Relaxed structures: Fd-3m Si(100) on P-4m2 AlInAs2(001) [zincblende (100)]

5 cells of Si(100) on 4 of AlInAs2(001), with [031] along [010]; the film is strained by −3.6% and −3.6% in the plane and +3.2% along its normal. The learned potential PET-MAD placed the film on the substrate, for up to three pairs of terminations. DFT then relaxed up to 6 Å on each side of the interface, with the rest of the substrate held and the rest of the film rigid, and the same atoms of each slab alone.

The interface (Al16As32H10In16Si85), relaxed in r2SCAN+rVV10:
159
Lattice="0 8.2796 0 -8.2796 0 0 0 0 60.48" pbc="T T F"
In -0.003 0.006 6.866
In -4.143 4.146 6.866
As -4.138 1.679 7.065
As 0 2.473 7.065
As -8.277 5.818 7.065
As -4.14 6.612 7.065
Al -6.209 2.067 8.493
Al -2.072 2.068 8.495
Al -6.212 6.207 8.495
Al -2.069 6.206 8.493
As -6.192 4.136 9.867
As -2.086 4.137 9.868
As -6.225 8.277 9.868
As -2.053 8.275 9.867
In -4.14 0 11.464
In 0 0 11.464
In -4.14 4.14 11.464
In 0 4.14 11.464
As -4.14 2.07 13.065
As 0 2.07 13.065
As -4.14 6.21 13.065
As 0 6.21 13.065
Al -6.21 2.07 14.413
Al -2.07 2.07 14.413
Al -6.21 6.21 14.413
Al -2.07 6.21 14.413
As -6.21 0 15.761
As -2.07 0 15.761
As -6.21 4.14 15.761
As -2.07 4.14 15.761
In -4.14 0 17.362
In 0 0 17.362
In -4.14 4.14 17.362
In 0 4.14 17.362
As -4.14 2.07 18.963
As 0 2.07 18.963
As -4.14 6.21 18.963
As 0 6.21 18.963
Al -6.21 2.07 20.312
Al -2.07 2.07 20.312
Al -6.21 6.21 20.312
Al -2.07 6.21 20.312
As -6.21 0 21.66
As -2.07 0 21.66
As -6.21 4.14 21.66
As -2.07 4.14 21.66
In -4.14 0 23.261
In 0 0 23.261
In -4.14 4.14 23.261
In 0 4.14 23.261
As -4.109 2.022 24.824
As -0.046 2.083 24.851
As -0.072 6.2 24.879
As -4.116 6.261 24.898
Al -6.191 2.233 26.111
Al -6.273 6.128 26.156
Al -2.098 1.958 26.263
Al -2.07 6.048 26.358
As -5.694 4.205 27.403
As -6.67 0.336 27.631
As -2.204 3.902 27.716
As -1.853 8.158 27.719
In -4.367 7.7 28.23
In -7.947 3.738 28.563
Si -6.729 1.691 29.718
Si -3.332 3.972 29.917
Si -1.245 7.648 30.048
Si -4.516 6.029 30.116
Si -0.098 5.584 30.209
Si -4.85 2.466 31.002
Si -8.114 0.748 31.287
Si -1.546 4.245 31.42
Si -6.436 5.82 31.401
Si -3.116 7.337 31.414
Si -3.974 0.885 32.559
Si -0.689 2.459 32.64
Si -5.674 4.023 32.64
Si -7.204 7.491 32.78
Si -2.333 5.785 32.918
Si -5.549 0.062 34.104
Si -2.341 1.652 34.057
Si -7.324 3.269 34.083
Si -4.067 4.912 34.122
Si -0.604 6.641 34.149
Si -6.462 1.65 35.499
Si -3.15 3.306 35.499
Si -8.118 4.962 35.499
Si -4.806 6.618 35.499
Si -1.494 8.274 35.499
Si -8.118 0.822 36.899
Si -4.806 2.478 36.899
Si -1.494 4.134 36.899
Si -6.462 5.79 36.899
Si -3.15 7.446 36.899
Si -3.978 0.822 38.3
Si -0.666 2.478 38.3
Si -5.634 4.134 38.3
Si -2.322 5.79 38.3
Si -7.29 7.446 38.3
Si -2.322 1.65 39.701
Si -7.29 3.306 39.701
Si -3.978 4.962 39.701
Si -0.666 6.618 39.701
Si -5.634 8.274 39.701
Si -6.462 1.65 41.101
Si -3.15 3.306 41.101
Si -8.118 4.962 41.101
Si -4.806 6.618 41.101
Si -1.494 8.274 41.101
Si -8.118 0.822 42.502
Si -4.806 2.478 42.502
Si -1.494 4.134 42.502
Si -6.462 5.79 42.502
Si -3.15 7.446 42.502
Si -3.978 0.822 43.903
Si -0.666 2.478 43.903
Si -5.634 4.134 43.903
Si -2.322 5.79 43.903
Si -7.29 7.446 43.903
Si -2.322 1.65 45.304
Si -7.29 3.306 45.304
Si -3.978 4.962 45.304
Si -0.666 6.618 45.304
Si -5.634 8.274 45.304
Si -6.462 1.65 46.704
Si -3.15 3.306 46.704
Si -8.118 4.962 46.704
Si -4.806 6.618 46.704
Si -1.494 8.274 46.704
Si -8.118 0.823 48.099
Si -4.806 2.479 48.099
Si -1.494 4.135 48.099
Si -6.462 5.79 48.099
Si -3.15 7.446 48.099
Si -4.003 0.81 49.496
Si -0.692 2.466 49.496
Si -5.659 4.122 49.496
Si -2.348 5.778 49.496
Si -7.315 7.434 49.496
Si -2.352 1.643 50.889
Si -7.32 3.299 50.889
Si -4.008 4.955 50.889
Si -0.696 6.611 50.889
Si -5.664 8.267 50.889
Si -1.226 0.137 52.223
Si -6.194 1.793 52.223
Si -2.882 3.449 52.223
Si -7.85 5.104 52.223
Si -4.538 6.76 52.223
H -8.185 0.798 52.397
H -4.874 2.454 52.397
H -1.562 4.11 52.397
H -6.529 5.766 52.397
H -3.218 7.422 52.397
H -6.635 1.567 53.621
H -3.323 3.223 53.621
H -0.011 4.879 53.621
H -4.979 6.535 53.621
H -1.667 8.191 53.621

The strained slab of Fd-3m Si(100) alone (H10Si85), relaxed in r2SCAN+rVV10:
95
Lattice="0 8.2796 0 -8.2796 0 0 0 0 38.4" pbc="T T F"
Si -6.821 2.273 7.312
Si -4.631 6.18 7.352
Si -8.26 5.275 7.506
Si -0.999 7.328 8.031
Si -3.653 4.204 8.102
Si -7.958 0.816 8.79
Si -5.003 2.461 8.803
Si -3.182 7.3 8.829
Si -1.492 4.21 8.921
Si -6.419 5.802 8.87
Si -3.968 0.816 10.148
Si -0.705 2.425 10.192
Si -5.731 4.128 10.317
Si -7.165 7.48 10.293
Si -2.318 5.801 10.416
Si -2.347 1.626 11.629
Si -5.546 0.027 11.687
Si -7.364 3.249 11.675
Si -4.027 4.933 11.702
Si -0.586 6.644 11.685
Si -6.46 1.64 13.072
Si -3.148 3.296 13.072
Si -8.116 4.952 13.072
Si -4.804 6.608 13.072
Si -1.492 8.264 13.072
Si -8.116 0.812 14.472
Si -4.804 2.468 14.472
Si -1.492 4.124 14.472
Si -6.46 5.78 14.472
Si -3.148 7.436 14.472
Si -3.976 0.812 15.873
Si -0.664 2.468 15.873
Si -5.632 4.124 15.873
Si -2.32 5.78 15.873
Si -7.288 7.436 15.873
Si -2.32 1.64 17.274
Si -7.288 3.296 17.274
Si -3.976 4.952 17.274
Si -0.664 6.608 17.274
Si -5.632 8.264 17.274
Si -6.46 1.64 18.674
Si -3.148 3.296 18.674
Si -8.116 4.952 18.674
Si -4.804 6.608 18.674
Si -1.492 8.264 18.674
Si -8.116 0.812 20.075
Si -4.804 2.468 20.075
Si -1.492 4.124 20.075
Si -6.46 5.78 20.075
Si -3.148 7.436 20.075
Si -3.976 0.812 21.476
Si -0.664 2.468 21.476
Si -5.632 4.124 21.476
Si -2.32 5.78 21.476
Si -7.288 7.436 21.476
Si -2.32 1.64 22.876
Si -7.288 3.296 22.876
Si -3.976 4.952 22.876
Si -0.664 6.608 22.876
Si -5.632 8.264 22.876
Si -6.46 1.64 24.277
Si -3.148 3.296 24.277
Si -8.116 4.952 24.277
Si -4.804 6.608 24.277
Si -1.492 8.264 24.277
Si -8.116 0.813 25.672
Si -4.804 2.469 25.672
Si -1.492 4.125 25.672
Si -6.46 5.78 25.672
Si -3.148 7.436 25.672
Si -4.001 0.8 27.069
Si -0.689 2.456 27.069
Si -5.657 4.112 27.069
Si -2.345 5.768 27.069
Si -7.313 7.424 27.069
Si -2.35 1.633 28.462
Si -7.317 3.289 28.462
Si -4.006 4.945 28.462
Si -0.694 6.601 28.462
Si -5.662 8.257 28.462
Si -1.223 0.127 29.795
Si -6.191 1.783 29.795
Si -2.879 3.438 29.795
Si -7.847 5.094 29.795
Si -4.535 6.75 29.795
H -8.183 0.788 29.97
H -4.871 2.444 29.97
H -1.559 4.1 29.97
H -6.527 5.756 29.97
H -3.215 7.412 29.97
H -6.632 1.557 31.194
H -3.32 3.213 31.194
H -0.009 4.869 31.194
H -4.976 6.525 31.194
H -1.664 8.181 31.194
